Relaxed crystal structures

Ba8Zr3Sb4O24 (Pm-3m), relaxed in r2SCAN:
{"group": "Pm-3m", "cell": {"a": 8.295}, "sites": [["Ba", "8g", 0.2355, 0.2355, 0.2355], ["Zr", "3c", 0, 0.5, 0.5], ["Sb", "3d", 0.5, 0, 0], ["Sb", "1b", 0.5, 0.5, 0.5], ["O", "6e", 0.2714, 0, 0], ["O", "12h", 0.2478, 0.5, 0], ["O", "6f", 0.2567, 0.5, 0.5]]}

Mg6ZrO8 (Fm-3m), relaxed in r2SCAN:
{"group": "Fm-3m", "cell": {"a": 8.577}, "sites": [["Zr", "4a", 0, 0, 0], ["Mg", "24d", 0, 0.25, 0.25], ["O", "8c", 0.25, 0.25, 0.25], ["O", "24e", 0.2404, 0, 0]]}

Ba8Zr3Sb4O24 (Cmmm), relaxed in r2SCAN:
{"group": "Cmmm", "cell": {"a": 16.666, "b": 11.745, "c": 5.85}, "sites": [["Ba", "4h", 0.1097, 0, 0.5], ["Ba", "4h", 0.3727, 0, 0.5], ["Ba", "8p", 0.1173, 0.2262, 0], ["Zr", "2b", 0.5, 0, 0], ["Zr", "4f", 0.25, 0.25, 0.5], ["Sb", "4j", 0, 0.2542, 0.5], ["Sb", "4g", 0.2538, 0, 0], ["O", "8n", 0, 0.1406, 0.2649], ["O", "8n", 0, 0.3778, 0.2598], ["O", "16r", 0.2544, 0.1225, 0.2464], ["O", "4g", 0.1396, 0, 0], ["O", "4g", 0.3735, 0, 0], ["O", "8q", 0.1237, 0.2544, 0.5]]}

Ba8Zr3Ta4O24 (Cmmm), relaxed in r2SCAN:
{"group": "Cmmm", "cell": {"a": 16.687, "b": 11.758, "c": 5.864}, "sites": [["Ba", "4h", 0.1118, 0, 0.5], ["Ba", "4h", 0.3759, 0, 0.5], ["Ba", "8p", 0.1171, 0.2321, 0], ["Zr", "2b", 0.5, 0, 0], ["Zr", "4f", 0.25, 0.25, 0.5], ["Ta", "4j", 0, 0.2496, 0.5], ["Ta", "4g", 0.2513, 0, 0], ["O", "8n", 0, 0.1399, 0.2676], ["O", "8n", 0, 0.3766, 0.257], ["O", "16r", 0.2529, 0.1224, 0.2454], ["O", "4g", 0.1398, 0, 0], ["O", "4g", 0.3742, 0, 0], ["O", "8q", 0.1233, 0.2523, 0.5]]}

Ba8Zr5W2O24 (Cmmm), relaxed in r2SCAN:
{"group": "Cmmm", "cell": {"a": 16.647, "b": 11.89, "c": 5.911}, "sites": [["Ba", "4h", 0.117, 0, 0.5], ["Ba", "4h", 0.3722, 0, 0.5], ["Ba", "8p", 0.1213, 0.2329, 0], ["Zr", "2b", 0.5, 0, 0], ["Zr", "4f", 0.25, 0.25, 0.5], ["W", "4j", 0, 0.2536, 0.5], ["Zr", "4g", 0.2482, 0, 0], ["O", "8n", 0, 0.1485, 0.2755], ["O", "8n", 0, 0.3759, 0.2643], ["O", "16r", 0.2496, 0.1266, 0.2544], ["O", "4g", 0.1312, 0, 0], ["O", "4g", 0.3779, 0, 0], ["O", "8q", 0.1184, 0.2571, 0.5]]}

Ba12Zr9W2O36 (Cmmm), relaxed in r2SCAN:
{"group": "Cmmm", "cell": {"a": 25.066, "b": 11.89, "c": 5.924}, "sites": [["Ba", "4h", 0.078, 0, 0.5], ["Ba", "4h", 0.249, 0, 0.5], ["Ba", "4h", 0.4158, 0, 0.5], ["Ba", "8p", 0.0803, 0.2332, 0], ["Ba", "4e", 0.25, 0.25, 0], ["Zr", "2b", 0.5, 0, 0], ["Zr", "4g", 0.1643, 0, 0], ["Zr", "4g", 0.334, 0, 0], ["Zr", "8q", 0.1669, 0.2511, 0.5], ["W", "4j", 0, 0.2533, 0.5], ["O", "8n", 0, 0.1483, 0.2758], ["O", "8n", 0, 0.3764, 0.2628], ["O", "16r", 0.1657, 0.1269, 0.2533], ["O", "16r", 0.3343, 0.125, 0.2517], ["O", "4g", 0.0869, 0, 0], ["O", "4g", 0.2514, 0, 0], ["O", "4g", 0.4182, 0, 0], ["O", "8q", 0.0781, 0.2583, 0.5], ["O", "4f", 0.25, 0.25, 0.5]]}

Ba4ZrW2O12 (R-3m), relaxed in r2SCAN:
{"group": "R-3m", "cell": {"a": 5.829, "c": 29.038}, "sites": [["Ba", "6c", 0, 0, 0.1289], ["Ba", "6c", 0, 0, 0.3788], ["Zr", "3a", 0, 0, 0], ["W", "6c", 0, 0, 0.2492], ["O", "18h", 0.8277, 0.1723, 0.0407], ["O", "18h", 0.5133, 0.4867, 0.1174]]}

Ba12Zr9Mo2O36 (Cmmm), relaxed in r2SCAN:
{"group": "Cmmm", "cell": {"a": 25.065, "b": 11.878, "c": 5.921}, "sites": [["Ba", "4h", 0.079, 0, 0.5], ["Ba", "4h", 0.249, 0, 0.5], ["Ba", "4h", 0.4169, 0, 0.5], ["Ba", "8p", 0.0804, 0.2353, 0], ["Ba", "4e", 0.25, 0.25, 0], ["Zr", "2b", 0.5, 0, 0], ["Zr", "4g", 0.1641, 0, 0], ["Zr", "4g", 0.334, 0, 0], ["Zr", "8q", 0.1669, 0.2512, 0.5], ["Mo", "4j", 0, 0.2513, 0.5], ["O", "8n", 0, 0.1484, 0.276], ["O", "8n", 0, 0.3761, 0.2619], ["O", "16r", 0.1656, 0.1267, 0.2535], ["O", "16r", 0.3344, 0.1252, 0.2513], ["O", "4g", 0.0866, 0, 0], ["O", "4g", 0.2513, 0, 0], ["O", "4g", 0.4181, 0, 0], ["O", "8q", 0.0783, 0.2572, 0.5], ["O", "4f", 0.25, 0.25, 0.5]]}

Ba12Zr9Mo2O36 (P-3m1), relaxed in r2SCAN:
{"group": "P-3m1", "cell": {"a": 5.916, "c": 29.032}, "sites": [["Ba", "2d", "2/3", "1/3", 0.0395], ["Ba", "2c", 0, 0, 0.1197], ["Ba", "2d", "1/3", "2/3", 0.2056], ["Ba", "2d", "2/3", "1/3", 0.2905], ["Ba", "2c", 0, 0, 0.3741], ["Ba", "2d", "1/3", "2/3", 0.458], ["Mo", "2d", "1/3", "2/3", 0.0801], ["Zr", "2d", "2/3", "1/3", 0.1652], ["Zr", "2c", 0, 0, 0.2482], ["Zr", "2d", "1/3", "2/3", 0.332], ["Zr", "2d", "2/3", "1/3", 0.4161], ["Zr", "1b", 0, 0, 0.5], ["O", "6i", 0.1819, 0.8181, 0.0479], ["O", "6i", 0.4942, 0.5058, 0.124], ["O", "6i", 0.8323, 0.1677, 0.2065], ["O", "6i", 0.1663, 0.8337, 0.2902], ["O", "6i", 0.5, 0.5, 0.3741], ["O", "6i", 0.8333, 0.1667, 0.458]]}

Ba12Zr9Mo2O36 (R-3m), relaxed in r2SCAN:
{"group": "R-3m", "cell": {"a": 5.905, "c": 86.207}, "sites": [["Ba", "6c", 0, 0, 0.6778], ["Ba", "6c", 0, 0, 0.3729], ["Ba", "6c", 0, 0, 0.0673], ["Ba", "6c", 0, 0, 0.7626], ["Ba", "6c", 0, 0, 0.4576], ["Ba", "6c", 0, 0, 0.1525], ["Mo", "6c", 0, 0, 0.0247], ["Zr", "6c", 0, 0, 0.7202], ["Zr", "6c", 0, 0, 0.4152], ["Zr", "6c", 0, 0, 0.11], ["Zr", "6c", 0, 0, 0.805], ["Zr", "3b", 0, 0, 0.5], ["O", "18h", 0.1561, 0.8439, 0.0147], ["O", "18h", 0.8398, 0.1602, 0.0398], ["O", "18h", 0.5009, 0.4991, 0.0677], ["O", "18h", 0.1671, 0.8329, 0.0959], ["O", "18h", 0.8334, 0.1666, 0.1242], ["O", "18h", 0.5, 0.5, 0.1525]]}

Ba8Zr3Ta4O24 (P-3m1), relaxed in r2SCAN:
{"group": "P-3m1", "cell": {"a": 5.862, "c": 19.092}, "sites": [["Ba", "2d", "2/3", "1/3", 0.042], ["Ba", "2d", "1/3", "2/3", 0.1769], ["Ba", "2c", 0, 0, 0.3083], ["Ba", "2d", "2/3", "1/3", 0.4358], ["Ta", "2c", 0, 0, 0.1147], ["Ta", "2d", "2/3", "1/3", 0.2439], ["Zr", "2d", "1/3", "2/3", 0.3715], ["Zr", "1b", 0, 0, 0.5], ["O", "6i", 0.1624, 0.8376, 0.0702], ["O", "6i", 0.8317, 0.1683, 0.1906], ["O", "6i", 0.5065, 0.4935, 0.3096], ["O", "6i", 0.1675, 0.8325, 0.4359]]}

Ba8Zr3Ta4O24 (I4/mmm), relaxed in r2SCAN:
{"group": "I4/mmm", "cell": {"a": 8.284, "c": 16.707}, "sites": [["Ba", "16m", 0.2327, 0.2327, 0.3831], ["Zr", "2a", 0, 0, 0], ["Zr", "4d", 0, 0.5, 0.25], ["Ta", "4c", 0, 0.5, 0], ["Ta", "4e", 0, 0, 0.2438], ["O", "4e", 0, 0, 0.1234], ["O", "4e", 0, 0, 0.3566], ["O", "8g", 0, 0.5, 0.1229], ["O", "8i", 0.2553, 0, 0], ["O", "8j", 0.2309, 0.5, 0], ["O", "16n", 0, 0.2452, 0.2445]]}

Ba8Zr3Ta4O24 (R-3m), relaxed in r2SCAN:
{"group": "R-3m", "cell": {"a": 5.874, "c": 58.321}, "sites": [["Ba", "6c", 0, 0, 0.6839], ["Ba", "6c", 0, 0, 0.0585], ["Ba", "6c", 0, 0, 0.4376], ["Ba", "6c", 0, 0, 0.8125], ["Ta", "6c", 0, 0, 0.375], ["Ta", "6c", 0, 0, 0.75], ["Zr", "6c", 0, 0, 0.1245], ["Zr", "3b", 0, 0, 0.5], ["O", "18h", 0.1774, 0.8226, 0.0253], ["O", "18h", 0.5024, 0.4976, 0.0656], ["O", "18h", 0.8265, 0.1735, 0.1045], ["O", "18h", 0.1659, 0.8341, 0.1457]]}
